Relaxed structures from a DFT study of the fcc Cu(111) / one sheet of graphene / fcc Cu(111) junction

They can include metastable forms and reference structures, such as a clean host or a free molecule. Learned potentials proposed many of the starting structures, and made any amorphous part.

The stack (C8Cu40), relaxed in r2SCAN+rVV10 under constraints:
48
Lattice="4.9724 0 0 -2.4862 4.3062 0 0 0 36" pbc="T T F"
Cu 0 1.435 6.5
Cu 2.486 1.435 6.5
Cu -1.243 3.589 6.5
Cu 1.243 3.589 6.5
Cu 1.243 0.718 8.574
Cu 3.729 0.718 8.574
Cu 0 2.871 8.574
Cu 2.486 2.871 8.574
Cu 1.244 2.145 10.64
Cu 3.73 2.145 10.64
Cu 0 4.298 10.64
Cu 2.487 4.298 10.64
Cu 0.001 1.406 12.712
Cu 2.487 1.406 12.712
Cu -1.242 3.559 12.712
Cu 1.244 3.559 12.712
Cu 1.244 2.117 14.775
Cu 3.731 2.117 14.776
Cu 0.001 4.27 14.776
Cu 2.488 4.27 14.775
C 0.018 0.005 18.01
C 2.504 0.005 18.01
C 0.018 1.44 18.012
C 2.504 1.44 18.012
C -1.225 2.158 18.01
C 1.261 2.158 18.01
C -1.225 3.594 18.012
C 1.261 3.593 18.012
Cu -0.005 1.46 21.246
Cu 2.481 1.46 21.246
Cu -1.248 3.613 21.246
Cu 1.238 3.613 21.246
Cu -0.005 0.02 23.304
Cu 2.481 0.02 23.304
Cu -1.248 2.173 23.304
Cu 1.238 2.173 23.304
Cu 1.237 0.747 25.371
Cu 3.723 0.747 25.371
Cu -0.006 2.9 25.371
Cu 2.48 2.9 25.371
Cu -0.006 1.471 27.439
Cu 2.48 1.471 27.439
Cu -1.249 3.624 27.439
Cu 1.237 3.624 27.439
Cu -0.006 0.036 29.512
Cu 2.48 0.036 29.512
Cu -1.249 2.189 29.512
Cu 1.237 2.189 29.512

The stack (C8Cu40), relaxed in r2SCAN+rVV10 under constraints:
48
Lattice="4.9724 0 0 -2.4862 4.3062 0 0 0 36" pbc="T T F"
Cu 0 1.435 6.5
Cu 2.486 1.435 6.5
Cu -1.243 3.589 6.5
Cu 1.243 3.589 6.5
Cu 1.243 0.718 8.574
Cu 3.729 0.718 8.574
Cu 0 2.871 8.574
Cu 2.486 2.871 8.574
Cu 1.243 2.144 10.64
Cu 3.73 2.144 10.64
Cu 0 4.297 10.64
Cu 2.487 4.297 10.64
Cu 0.001 1.405 12.712
Cu 2.487 1.405 12.712
Cu -1.242 3.558 12.712
Cu 1.244 3.558 12.712
Cu 1.244 2.116 14.776
Cu 3.73 2.116 14.776
Cu 0.001 4.269 14.776
Cu 2.487 4.269 14.776
C 0.014 1.429 18.013
C 2.5 1.429 18.013
C -1.23 2.147 18.011
C 1.257 2.147 18.011
C -1.229 3.582 18.013
C 1.257 3.582 18.013
C -2.473 4.3 18.011
C 0.014 4.3 18.011
Cu -0.002 1.465 21.249
Cu 2.484 1.465 21.249
Cu -1.245 3.618 21.249
Cu 1.241 3.618 21.249
Cu -0.003 0.022 23.312
Cu 2.483 0.022 23.312
Cu -1.246 2.176 23.312
Cu 1.24 2.176 23.312
Cu -0.003 1.437 25.384
Cu 2.483 1.437 25.384
Cu -1.246 3.59 25.384
Cu 1.24 3.59 25.384
Cu 1.24 0.71 27.451
Cu 3.726 0.71 27.451
Cu -0.004 2.863 27.451
Cu 2.483 2.863 27.451
Cu 1.24 2.146 29.525
Cu 3.726 2.146 29.525
Cu -0.003 4.299 29.525
Cu 2.483 4.299 29.525

The stack (C8Cu40), relaxed in r2SCAN+rVV10 under constraints:
48
Lattice="4.9724 0 0 -2.4862 4.3062 0 0 0 36" pbc="T T F"
Cu 0 1.435 6.5
Cu 2.486 1.435 6.5
Cu -1.243 3.589 6.5
Cu 1.243 3.589 6.5
Cu 1.243 0.718 8.574
Cu 3.729 0.718 8.574
Cu 0 2.871 8.574
Cu 2.486 2.871 8.574
Cu 1.243 2.146 10.641
Cu 3.729 2.146 10.641
Cu 0 4.3 10.641
Cu 2.486 4.3 10.641
Cu 0 1.42 12.709
Cu 2.486 1.42 12.709
Cu -1.243 3.573 12.709
Cu 1.243 3.573 12.709
Cu 1.243 0.706 14.766
Cu 3.729 0.706 14.766
Cu 0 2.859 14.766
Cu 2.486 2.859 14.766
C 1.238 0.701 18
C 3.724 0.701 18
C -0.005 1.419 18.002
C 2.481 1.419 18.002
C -0.005 2.854 18
C 2.481 2.855 18
C -1.249 3.572 18.002
C 1.238 3.572 18.002
Cu 0.006 1.388 21.236
Cu 2.493 1.388 21.236
Cu -1.237 3.541 21.236
Cu 1.249 3.541 21.236
Cu 1.249 0.674 23.294
Cu 3.736 0.674 23.294
Cu 0.006 2.828 23.294
Cu 2.493 2.828 23.294
Cu 1.25 2.101 25.361
Cu 3.736 2.101 25.361
Cu 0.006 4.254 25.361
Cu 2.493 4.254 25.361
Cu 0.006 1.376 27.429
Cu 2.493 1.376 27.429
Cu -1.237 3.529 27.429
Cu 1.25 3.529 27.429
Cu 1.25 0.658 29.502
Cu 3.736 0.658 29.502
Cu 0.006 2.812 29.502
Cu 2.493 2.812 29.502

The stack (C8Cu38), relaxed in r2SCAN+rVV10 under constraints:
46
Lattice="4.9724 0 0 -2.4862 4.3062 0 0 0 36" pbc="T T F"
Cu 0 1.435 6.5
Cu 2.486 1.435 6.5
Cu -1.243 3.589 6.5
Cu 1.243 3.589 6.5
Cu 1.243 0.718 8.574
Cu 3.729 0.718 8.574
Cu 0 2.871 8.574
Cu 2.486 2.871 8.574
Cu -1.239 2.147 10.64
Cu 1.236 2.14 10.634
Cu -2.482 4.3 10.64
Cu -0.008 4.293 10.634
Cu 2.47 1.407 12.67
Cu 1.227 3.56 12.67
Cu 0.001 1.417 12.762
Cu -1.242 3.57 12.762
Cu 3.635 0.642 14.637
Cu 2.392 2.796 14.637
C 0.543 0.294 16.818
C 3.02 0.289 16.772
C 1.775 1.006 16.816
C 4.271 1.011 16.772
C -0.7 2.447 16.818
C 1.777 2.442 16.772
C 0.532 3.159 16.816
C 3.028 3.165 16.772
Cu 0.608 0.355 19.994
Cu 3.093 0.355 20.01
Cu -0.635 2.508 19.994
Cu 1.85 2.508 20.01
Cu 1.849 1.066 22.064
Cu 4.338 1.068 22.06
Cu 0.606 3.22 22.064
Cu 3.095 3.221 22.06
Cu 0.607 1.795 24.131
Cu 3.094 1.795 24.129
Cu -0.636 3.948 24.131
Cu 1.85 3.948 24.129
Cu 0.607 0.366 26.198
Cu 3.093 0.366 26.198
Cu -0.636 2.519 26.198
Cu 1.85 2.519 26.198
Cu 1.85 1.084 28.272
Cu 4.336 1.084 28.272
Cu 0.607 3.237 28.272
Cu 3.093 3.237 28.272

The stack (C8Cu39), relaxed in r2SCAN+rVV10 under constraints:
47
Lattice="4.9724 0 0 -2.4862 4.3062 0 0 0 36" pbc="T T F"
Cu 0 1.435 6.5
Cu 2.486 1.435 6.5
Cu -1.243 3.589 6.5
Cu 1.243 3.589 6.5
Cu 1.243 0.718 8.574
Cu 3.729 0.718 8.574
Cu 0 2.871 8.574
Cu 2.486 2.871 8.574
Cu 1.243 2.144 10.634
Cu 3.729 2.142 10.642
Cu 0 4.298 10.642
Cu 2.486 4.298 10.642
Cu -0.011 1.415 12.72
Cu 2.496 1.415 12.72
Cu -1.243 3.574 12.7
Cu 1.243 3.585 12.719
Cu 1.243 0.707 14.697
Cu 0.002 2.858 14.697
Cu 2.483 2.858 14.697
C 1.243 0.718 17.099
C 3.729 0.716 17.144
C -0.004 1.434 17.119
C 2.49 1.434 17.119
C 0.001 2.868 17.097
C 2.484 2.868 17.097
C -1.243 3.589 17.118
C 1.243 3.594 17.117
Cu 0 1.412 20.287
Cu 2.486 1.412 20.287
Cu -1.244 3.565 20.284
Cu 1.243 3.564 20.287
Cu 1.243 0.698 22.346
Cu 3.729 0.699 22.346
Cu -0.001 2.852 22.346
Cu 2.486 2.852 22.346
Cu 1.243 2.124 24.414
Cu 3.729 2.124 24.414
Cu 0 4.278 24.414
Cu 2.486 4.278 24.414
Cu 0 1.4 26.482
Cu 2.486 1.4 26.482
Cu -1.244 3.553 26.482
Cu 1.243 3.553 26.482
Cu 1.243 0.682 28.556
Cu 3.729 0.682 28.556
Cu 0 2.835 28.556
Cu 2.486 2.835 28.556

The stack (C8Cu39), relaxed in r2SCAN+rVV10 under constraints:
47
Lattice="4.9724 0 0 -2.4862 4.3062 0 0 0 36" pbc="T T F"
Cu 0 1.435 6.5
Cu 2.486 1.435 6.5
Cu -1.243 3.589 6.5
Cu 1.243 3.589 6.5
Cu 1.243 0.718 8.574
Cu 3.729 0.718 8.574
Cu 0 2.871 8.574
Cu 2.486 2.871 8.574
Cu 1.244 2.142 10.635
Cu 3.729 2.142 10.635
Cu 2.486 4.296 10.634
Cu 0 4.295 10.655
Cu 0 1.415 12.7
Cu 2.486 1.406 12.723
Cu -1.235 3.573 12.724
Cu 1.235 3.573 12.724
Cu 1.245 2.13 14.705
Cu 3.727 2.13 14.705
Cu 2.486 4.282 14.704
C 0 1.402 17.106
C 2.486 1.397 17.108
C 1.245 2.122 17.086
C 3.728 2.122 17.086
C -1.239 3.557 17.11
C 1.239 3.557 17.11
C 0 4.274 17.136
C 2.486 4.272 17.088
Cu 0 1.422 20.27
Cu 2.486 1.422 20.272
Cu -1.243 3.575 20.273
Cu 1.244 3.575 20.273
Cu 1.243 2.133 22.337
Cu 3.73 2.133 22.337
Cu 0 4.287 22.337
Cu 2.486 4.287 22.337
Cu 0 1.396 24.409
Cu 2.486 1.396 24.409
Cu -1.243 3.549 24.409
Cu 1.243 3.549 24.409
Cu 1.243 0.67 26.476
Cu 3.729 0.67 26.476
Cu 0 2.823 26.476
Cu 2.486 2.823 26.476
Cu 1.243 2.105 28.55
Cu 3.729 2.105 28.55
Cu 0 4.258 28.55
Cu 2.486 4.258 28.55

One of the parted halves (C8Cu20), relaxed in r2SCAN+rVV10 with the first 8 atoms held:
28
Lattice="4.9724 0 0 -2.4862 4.3062 0 0 0 36" pbc="T T F"
Cu 0 1.435 6.5
Cu 2.486 1.435 6.5
Cu -1.243 3.589 6.5
Cu 1.243 3.589 6.5
Cu 1.243 0.718 8.574
Cu 3.729 0.718 8.574
Cu 0 2.871 8.574
Cu 2.486 2.871 8.574
Cu 1.24 2.147 10.642
Cu 3.726 2.147 10.642
Cu -0.003 4.3 10.642
Cu 2.483 4.3 10.642
Cu -0.007 1.42 12.709
Cu 2.479 1.42 12.709
Cu -1.25 3.573 12.709
Cu 1.236 3.573 12.709
Cu 1.232 0.708 14.769
Cu 3.719 0.708 14.769
Cu -0.011 2.861 14.769
Cu 2.476 2.861 14.769
C 2.27 0.057 18.112
C 4.756 0.057 18.112
C 1.027 0.774 18.112
C 3.513 0.774 18.112
C 1.026 2.21 18.112
C 3.513 2.21 18.112
C -0.217 2.928 18.112
C 2.27 2.928 18.112

One of the parted halves (Cu20), relaxed in r2SCAN+rVV10 with the first 8 atoms held:
20
Lattice="4.9724 0 0 -2.4862 4.3062 0 0 0 36" pbc="T T F"
Cu 0.006 1.376 27.429
Cu 2.493 1.376 27.429
Cu -1.237 3.529 27.429
Cu 1.25 3.529 27.429
Cu 1.25 0.658 29.502
Cu 3.736 0.658 29.502
Cu 0.006 2.812 29.502
Cu 2.493 2.812 29.502
Cu 0.007 1.392 21.229
Cu 2.493 1.392 21.229
Cu -1.237 3.544 21.229
Cu 1.25 3.545 21.229
Cu 1.249 0.677 23.291
Cu 3.735 0.678 23.291
Cu 0.006 2.831 23.291
Cu 2.491 2.831 23.291
Cu 1.249 2.103 25.36
Cu 3.735 2.103 25.36
Cu 0.006 4.257 25.36
Cu 2.492 4.256 25.36
